Relaxed structures: P-3m1 MgBr2(0001) on Cmce P(010)

7 cells of MgBr2(0001) on 6 of P(010), with [1-100] along [100]; the film is strained by +0.5% and −0.7% in the plane and +0.5% along its normal. The learned potential PET-MAD placed the film on the substrate, for up to three pairs of terminations. DFT then relaxed up to 6 Å on each side of the interface, with the rest of the substrate held and the rest of the film rigid, and the same atoms of each slab alone.

The interface (42 Br, 21 Mg and 120 P atoms), relaxed in r2SCAN+rVV10:
183
Lattice="-6.5743 0 0 -3.2871 -13.451 0 0 0 56" pbc="T T F"
P -6.582 -13.015 6.804
P -3.295 -13.015 6.804
P -8.226 -11.558 6.811
P -4.939 -11.558 6.811
P -6.582 -8.531 6.804
P -3.295 -8.531 6.804
P -8.226 -7.075 6.811
P -4.939 -7.075 6.811
P -6.582 -4.047 6.804
P -3.295 -4.047 6.804
P -4.939 -2.591 6.811
P -1.651 -2.591 6.811
P -8.225 -10.777 8.901
P -4.938 -10.777 8.901
P -6.583 -9.314 8.896
P -3.296 -9.314 8.896
P -4.938 -6.293 8.901
P -1.651 -6.293 8.901
P -6.583 -4.83 8.896
P -3.296 -4.83 8.896
P -4.938 -1.81 8.901
P -1.651 -1.81 8.901
P -6.583 -0.346 8.896
P -3.296 -0.346 8.896
P -8.218 -13.064 12.117
P -4.931 -13.064 12.117
P -6.574 -11.596 12.117
P -3.287 -11.596 12.117
P -8.218 -8.58 12.117
P -4.931 -8.58 12.117
P -6.574 -7.112 12.117
P -3.287 -7.112 12.117
P -4.931 -4.097 12.117
P -1.644 -4.097 12.117
P -6.574 -2.629 12.117
P -3.287 -2.629 12.117
P -6.574 -10.822 14.227
P -3.287 -10.822 14.227
P -8.218 -9.354 14.227
P -4.931 -9.354 14.227
P -6.574 -6.339 14.227
P -3.287 -6.339 14.227
P -4.931 -4.871 14.227
P -1.644 -4.871 14.227
P -6.574 -1.855 14.227
P -3.287 -1.855 14.227
P -4.931 -0.387 14.227
P -1.644 -0.387 14.227
P -6.574 -13.064 17.446
P -3.287 -13.064 17.446
P -8.218 -11.596 17.446
P -4.931 -11.596 17.446
P -6.574 -8.58 17.446
P -3.287 -8.58 17.446
P -8.218 -7.112 17.446
P -4.931 -7.112 17.446
P -6.574 -4.097 17.446
P -3.287 -4.097 17.446
P -4.931 -2.629 17.446
P -1.644 -2.629 17.446
P -8.218 -10.822 19.557
P -4.931 -10.822 19.557
P -6.574 -9.354 19.557
P -3.287 -9.354 19.557
P -4.931 -6.339 19.557
P -1.644 -6.339 19.557
P -6.574 -4.871 19.557
P -3.287 -4.871 19.557
P -4.931 -1.855 19.557
P -1.644 -1.855 19.557
P -6.574 -0.387 19.557
P -3.287 -0.387 19.557
P -8.218 -13.064 22.776
P -4.931 -13.064 22.776
P -6.574 -11.596 22.776
P -3.287 -11.596 22.776
P -8.218 -8.58 22.776
P -4.931 -8.58 22.776
P -6.574 -7.112 22.776
P -3.287 -7.112 22.776
P -4.931 -4.097 22.776
P -1.644 -4.097 22.776
P -6.574 -2.629 22.776
P -3.287 -2.629 22.776
P -6.574 -10.822 24.887
P -3.287 -10.822 24.887
P -8.218 -9.354 24.887
P -4.931 -9.354 24.887
P -6.574 -6.339 24.887
P -3.287 -6.339 24.887
P -4.931 -4.871 24.887
P -1.644 -4.871 24.887
P -6.574 -1.855 24.887
P -3.287 -1.855 24.887
P -4.931 -0.387 24.887
P -1.644 -0.387 24.887
P -6.569 -13.138 28.096
P -3.286 -13.132 28.07
P -8.211 -11.66 28.069
P -4.93 -11.656 28.096
P -6.569 -8.651 28.101
P -3.284 -8.651 28.069
P -8.211 -7.176 28.084
P -4.927 -7.171 28.085
P -6.571 -4.165 28.087
P -3.282 -4.17 28.082
P -4.926 -2.69 28.07
P -1.641 -2.691 28.097
P -8.222 -10.895 30.184
P -4.92 -10.89 30.214
P -6.574 -9.427 30.216
P -3.277 -9.413 30.182
P -4.925 -6.412 30.202
P -1.644 -6.403 30.2
P -6.567 -4.94 30.201
P -3.285 -4.928 30.199
P -4.932 -1.93 30.185
P -1.638 -1.916 30.214
P -6.563 -0.45 30.182
P -3.29 -0.451 30.214
Br -4.056 -13.311 33.702
Br -7.326 -11.399 33.698
Br -4.057 -9.475 33.707
Br -7.33 -7.553 33.691
Br -4.05 -5.633 33.709
Br -7.337 -3.703 33.694
Br -4.043 -1.789 33.706
Mg -8.43 -13.315 35.197
Mg -5.144 -11.396 35.209
Mg -8.426 -9.472 35.193
Mg -5.147 -7.554 35.206
Mg -1.849 -5.63 35.194
Mg -5.146 -3.709 35.201
Mg -1.852 -1.787 35.203
Br -6.238 -13.318 36.707
Br -2.945 -11.394 36.7
Br -6.24 -9.473 36.708
Br -2.945 -7.553 36.698
Br -6.237 -5.63 36.704
Br -2.947 -3.711 36.702
Br -6.233 -1.786 36.702
Br -4.021 -13.317 40.028
Br -7.308 -11.395 40.028
Br -4.021 -9.474 40.028
Br -7.308 -7.552 40.028
Br -4.021 -5.631 40.028
Br -7.308 -3.709 40.028
Br -4.021 -1.788 40.028
Mg -8.403 -13.316 41.528
Mg -5.116 -11.395 41.528
Mg -8.403 -9.473 41.528
Mg -5.116 -7.552 41.528
Mg -1.828 -5.63 41.528
Mg -5.116 -3.709 41.528
Mg -1.828 -1.787 41.528
Br -6.21 -13.317 43.027
Br -2.923 -11.395 43.027
Br -6.21 -9.474 43.027
Br -2.923 -7.552 43.027
Br -6.21 -5.631 43.027
Br -2.923 -3.709 43.027
Br -6.21 -1.787 43.027
Br -4.011 -13.322 46.333
Br -7.298 -11.4 46.333
Br -4.011 -9.479 46.333
Br -7.298 -7.557 46.333
Br -4.011 -5.636 46.333
Br -7.298 -3.714 46.333
Br -4.011 -1.793 46.333
Mg -8.393 -13.321 47.833
Mg -5.106 -11.4 47.833
Mg -8.393 -9.478 47.833
Mg -5.106 -7.557 47.833
Mg -1.819 -5.635 47.833
Mg -5.106 -3.714 47.833
Mg -1.819 -1.792 47.833
Br -6.196 -13.321 49.339
Br -2.909 -11.4 49.339
Br -6.196 -9.478 49.339
Br -2.909 -7.557 49.339
Br -6.196 -5.635 49.339
Br -2.909 -3.713 49.339
Br -6.196 -1.792 49.339

The strained slab of P-3m1 MgBr2(0001) alone (42 Br and 21 Mg atoms), relaxed in r2SCAN+rVV10:
63
Lattice="-6.5743 0 0 -3.2871 -13.451 0 0 0 28.8" pbc="T T F"
Br -4.156 -13.323 6.615
Br -7.443 -11.4 6.614
Br -4.153 -9.476 6.611
Br -7.444 -7.558 6.614
Br -4.154 -5.637 6.614
Br -7.442 -3.712 6.616
Br -4.155 -1.794 6.614
Mg -8.534 -13.32 8.123
Mg -5.246 -11.398 8.114
Mg -8.535 -9.476 8.124
Mg -5.25 -7.555 8.12
Mg -1.961 -5.632 8.121
Mg -5.248 -3.713 8.12
Mg -1.963 -1.79 8.125
Br -6.34 -13.323 9.62
Br -3.052 -11.401 9.619
Br -6.339 -9.481 9.618
Br -3.053 -7.557 9.618
Br -6.338 -5.636 9.62
Br -3.054 -3.717 9.621
Br -6.34 -1.794 9.621
Br -4.044 -13.324 12.879
Br -7.332 -11.402 12.879
Br -4.044 -9.481 12.879
Br -7.331 -7.559 12.879
Br -4.044 -5.638 12.879
Br -7.332 -3.716 12.879
Br -4.044 -1.794 12.879
Mg -8.426 -13.323 14.378
Mg -5.139 -11.402 14.378
Mg -8.426 -9.48 14.378
Mg -5.139 -7.559 14.378
Mg -1.852 -5.637 14.378
Mg -5.139 -3.716 14.378
Mg -1.852 -1.794 14.378
Br -6.233 -13.324 15.877
Br -2.946 -11.402 15.877
Br -6.233 -9.481 15.877
Br -2.946 -7.559 15.877
Br -6.233 -5.638 15.877
Br -2.946 -3.716 15.877
Br -6.233 -1.794 15.877
Br -4.034 -13.329 19.183
Br -7.321 -11.407 19.183
Br -4.034 -9.486 19.183
Br -7.321 -7.564 19.183
Br -4.034 -5.643 19.183
Br -7.321 -3.721 19.183
Br -4.034 -1.799 19.183
Mg -8.416 -13.328 20.683
Mg -5.129 -11.407 20.683
Mg -8.416 -9.485 20.683
Mg -5.129 -7.564 20.683
Mg -1.842 -5.642 20.683
Mg -5.129 -3.72 20.683
Mg -1.842 -1.799 20.683
Br -6.219 -13.328 22.189
Br -2.932 -11.407 22.189
Br -6.219 -9.485 22.189
Br -2.932 -7.563 22.189
Br -6.22 -5.642 22.189
Br -2.932 -3.72 22.189
Br -6.22 -1.799 22.189
